Relaxed point defects in Ta3Fe8Al (P3m1)

Each is one defect in a periodic cell, named by the atoms that it adds and removes. Nearby atoms may have rearranged, and its site needn't be the most stable one. Unless it was free, the lattice is the bulk crystal's, which may come from another functional.

One Ta vacancy (Al8Fe64Ta23, net moment 128.9 μB), relaxed in r2SCAN:
95
Lattice="4.8275 8.3615 0 4.8275 -8.3615 0 0 0 -15.6901" pbc="T T T"
Ta 0.014 0.008 -15.659
Fe 3.656 -6.253 -14.205
Fe 6.028 -6.256 -14.191
Fe 4.842 -4.199 -14.206
Fe 1.241 -2.069 -14.205
Fe 3.612 -2.069 -14.206
Fe 6.074 -2.068 -14.201
Fe 8.444 -2.068 -14.198
Fe 2.424 -0.013 -14.191
Fe 7.259 -0.015 -14.198
Fe 3.64 2.101 -14.181
Fe 6.017 2.105 -14.196
Fe 4.832 4.159 -14.196
Fe 0.011 0.006 -12.775
Ta 4.845 0.013 -12.711
Ta 2.434 4.189 -12.711
Ta 7.238 4.179 -12.711
Fe 4.857 -2.77 -12.259
Fe 2.288 1.321 -12.156
Fe 7.29 1.388 -12.237
Fe 4.847 5.619 -12.237
Ta 4.835 -5.584 -11.762
Ta 2.409 -1.383 -11.762
Ta 7.353 -1.33 -11.74
Ta 4.817 2.781 -11.698
Fe 3.628 -3.48 -10.31
Fe 6.071 -3.469 -10.292
Fe 4.859 -1.37 -10.292
Fe 3.625 0.683 -10.298
Fe 6.056 0.703 -10.277
Fe 8.656 0.781 -10.301
Fe 2.405 2.797 -10.298
Fe 7.264 2.804 -10.276
Fe 3.637 4.892 -10.277
Fe 6.06 4.889 -10.276
Fe 5.005 7.106 -10.301
Al 4.812 -5.517 -8.781
Al 2.456 -1.436 -8.781
Al 7.254 -1.386 -8.803
Al 4.821 2.783 -8.788
Fe 2.253 1.3 -8.454
Fe 4.831 -2.786 -8.337
Fe 7.289 1.384 -8.348
Fe 4.844 5.62 -8.348
Ta 2.417 -4.179 -7.864
Ta 7.236 -4.171 -7.884
Ta 4.833 -0.01 -7.884
Ta 9.646 -0.005 -7.826
Fe 6.02 -6.252 -6.398
Fe 3.644 -6.25 -6.353
Fe 4.835 -4.202 -6.367
Fe 1.237 -2.081 -6.353
Fe 3.606 -2.074 -6.367
Fe 6.062 -2.075 -6.369
Fe 8.43 -2.076 -6.372
Fe 2.424 -0.022 -6.398
Fe 7.245 -0.023 -6.372
Fe 3.624 2.092 -6.423
Fe 6.006 2.096 -6.391
Fe 4.818 4.153 -6.391
Ta 2.421 -4.177 -4.873
Ta 0.012 0.007 -4.864
Ta 4.833 0.001 -4.882
Ta 2.418 4.185 -4.882
Fe 4.835 -2.783 -4.409
Fe 2.424 1.399 -4.426
Fe 7.243 1.399 -4.41
Fe 4.834 5.573 -4.41
Ta 4.839 -5.572 -3.883
Ta 2.421 -1.385 -3.883
Ta 7.251 -1.388 -3.884
Ta 4.83 2.788 -3.904
Fe 3.616 -3.487 -2.435
Fe 6.058 -3.488 -2.435
Fe 4.836 -1.371 -2.435
Fe 1.204 0.695 -2.427
Fe 3.643 0.695 -2.44
Fe 6.029 0.695 -2.436
Fe 8.471 0.695 -2.424
Fe 2.424 2.806 -2.44
Fe 7.249 2.807 -2.436
Fe 3.617 4.873 -2.436
Fe 6.055 4.874 -2.436
Fe 4.838 6.988 -2.424
Al 4.839 -5.578 -0.938
Al 2.417 -1.382 -0.938
Al 7.262 -1.382 -0.937
Al 4.84 2.794 -0.946
Fe 4.84 -2.78 -0.481
Fe 2.43 1.403 -0.478
Fe 7.247 1.402 -0.477
Fe 4.838 5.575 -0.477
Ta 2.422 -4.176 -0.019
Ta 4.837 0.01 -0.022
Ta 2.427 4.183 -0.022
